Relaxed crystal structures

LaInSb2 (P21/m), relaxed in r2SCAN+rVV10:
{"group": "P2_1/m", "cell": {"a": 4.562, "b": 4.351, "c": 11.989, "beta": 99.61}, "sites": [["La", "2e", 0.8432, 0.25, 0.2149], ["In", "2e", 0.2111, 0.25, 0.4811], ["Sb", "2e", 0.25, 0.25, 0.0018], ["Sb", "2e", 0.6142, 0.25, 0.693]]}

LaInBiSb (P21/m), relaxed in r2SCAN+rVV10:
{"group": "P2_1/m", "cell": {"a": 4.621, "b": 4.432, "c": 12.039, "beta": 99.59}, "sites": [["La", "2e", 0.8444, 0.25, 0.2225], ["In", "2e", 0.2112, 0.25, 0.4848], ["Bi", "2e", 0.2494, 0.25, 0.0018], ["Sb", "2e", 0.6159, 0.25, 0.6933]]}

LaInBiAs (P21/m), relaxed in r2SCAN+rVV10:
{"group": "P2_1/m", "cell": {"a": 4.453, "b": 4.353, "c": 11.777, "beta": 99.41}, "sites": [["La", "2e", 0.846, 0.25, 0.2317], ["In", "2e", 0.2217, 0.25, 0.496], ["Bi", "2e", 0.2494, 0.25, 0.0011], ["As", "2e", 0.6115, 0.25, 0.6933]]}

LaInBiSb (C2/m), relaxed in r2SCAN+rVV10:
{"group": "C2/m", "cell": {"a": 23.693, "b": 4.434, "c": 4.629, "beta": 91.48}, "sites": [["La", "4i", 0.1103, 0, 0.5164], ["In", "4i", 0.2418, 0, 0.2804], ["Bi", "2a", 0, 0, 0], ["Bi", "2d", 0, 0.5, 0.5], ["Sb", "4i", 0.3465, 0, 0.9812]]}

LaYIn2Bi2Sb2 (Pm), relaxed in r2SCAN+rVV10:
{"group": "Pm", "cell": {"a": 4.593, "b": 4.376, "c": 11.837, "beta": 100.13}, "sites": [["La", "1a", 0.847, 0, 0.228], ["Y", "1b", 0.1566, 0.5, 0.7869], ["In", "1a", 0.2264, 0, 0.4938], ["In", "1b", 0.7997, 0.5, 0.5299], ["Bi", "1a", 0.246, 0, 0.0028], ["Bi", "1b", 0.7478, 0.5, 0.999], ["Sb", "1a", 0.6192, 0, 0.7106], ["Sb", "1b", 0.3896, 0.5, 0.3152]]}

La2In2BiSb3 (Pm), relaxed in r2SCAN+rVV10:
{"group": "Pm", "cell": {"a": 4.594, "b": 4.39, "c": 12.014, "beta": 99.61}, "sites": [["La", "1a", 0.8438, 0, 0.2187], ["La", "1b", 0.1557, 0.5, 0.7812], ["In", "1a", 0.2118, 0, 0.4827], ["In", "1b", 0.7888, 0.5, 0.5171], ["Bi", "1a", 0.25, 0, 0.0021], ["Sb", "1b", 0.7504, 0.5, 0.9987], ["Sb", "1a", 0.6145, 0, 0.6932], ["Sb", "1b", 0.3848, 0.5, 0.3069]]}

LaInBi2 (P21/m), relaxed in r2SCAN:
{"group": "P2_1/m", "cell": {"a": 4.706, "b": 4.509, "c": 12.181, "beta": 99.78}, "sites": [["La", "2e", 0.8443, 0.25, 0.2193], ["In", "2e", 0.2088, 0.25, 0.4835], ["Bi", "2e", 0.2493, 0.25, 0.0015], ["Bi", "2e", 0.6165, 0.25, 0.6974]]}

AcInBiSb (P21/m), relaxed in r2SCAN:
{"group": "P2_1/m", "cell": {"a": 4.728, "b": 4.531, "c": 12.515, "beta": 99.5}, "sites": [["Ac", "2e", 0.8443, 0.25, 0.2232], ["In", "2e", 0.2079, 0.25, 0.4857], ["Bi", "2e", 0.2486, 0.25, 0.0019], ["Sb", "2e", 0.6114, 0.25, 0.6847]]}

ThInSnSb (P21/m), relaxed in r2SCAN:
{"group": "P2_1/m", "cell": {"a": 4.494, "b": 4.405, "c": 11.832, "beta": 100.38}, "sites": [["Th", "2e", 0.8432, 0.25, 0.2124], ["In", "2e", 0.2126, 0.25, 0.4833], ["Sn", "2e", 0.2413, 0.25, 0.0013], ["Sb", "2e", 0.6156, 0.25, 0.7039]]}

La3YIn4Bi4Sb4 (Pm), relaxed in r2SCAN+rVV10:
{"group": "Pm", "cell": {"a": 4.604, "b": 4.405, "c": 23.887, "beta": 99.87}, "sites": [["La", "1a", 0.847, 0, 0.1123], ["La", "1b", 0.1643, 0.5, 0.3934], ["La", "1a", 0.8592, 0, 0.6178], ["Y", "1b", 0.161, 0.5, 0.8939], ["In", "1a", 0.2167, 0, 0.2446], ["In", "1b", 0.7936, 0.5, 0.2611], ["In", "1a", 0.2352, 0, 0.7492], ["In", "1b", 0.8084, 0.5, 0.7669], ["Bi", "1a", 0.2487, 0, 0.0006], ["Bi", "1b", 0.7622, 0.5, 0.5047], ["Bi", "1a", 0.2609, 0, 0.5065], ["Bi", "1b", 0.7501, 0.5, 0.9992], ["Sb", "1b", 0.3879, 0.5, 0.1552], ["Sb", "1a", 0.6232, 0, 0.3503], ["Sb", "1b", 0.4005, 0.5, 0.6609], ["Sb", "1a", 0.6248, 0, 0.8563]]}

LaInSb2 (Pnma), relaxed in r2SCAN:
{"group": "Pnma", "cell": {"a": 23.836, "b": 4.372, "c": 4.58}, "sites": [["La", "4c", 0.1427, 0.25, 0.4711], ["In", "4c", 0.0095, 0.25, 0.7192], ["Sb", "4c", 0.2491, 0.25, 0.9713], ["Sb", "4c", 0.9039, 0.25, 0.0269]]}

YInBi2 (P21/m), relaxed in r2SCAN+rVV10:
{"group": "P2_1/m", "cell": {"a": 4.608, "b": 4.378, "c": 11.707, "beta": 100.67}, "sites": [["Y", "2e", 0.848, 0.25, 0.2162], ["In", "2e", 0.213, 0.25, 0.4789], ["Bi", "2e", 0.2496, 0.25, 0.0018], ["Bi", "2e", 0.6151, 0.25, 0.708]]}

LaYIn2Bi4 (Pm), relaxed in r2SCAN+rVV10:
{"group": "Pm", "cell": {"a": 4.65, "b": 4.424, "c": 11.899, "beta": 100.13}, "sites": [["La", "1a", 0.847, 0, 0.224], ["Y", "1b", 0.1544, 0.5, 0.7882], ["In", "1a", 0.2225, 0, 0.4916], ["In", "1b", 0.8015, 0.5, 0.529], ["Bi", "1a", 0.2465, 0, 0.0014], ["Bi", "1b", 0.7469, 0.5, 0.9976], ["Bi", "1a", 0.6193, 0, 0.7134], ["Bi", "1b", 0.3873, 0.5, 0.3086]]}
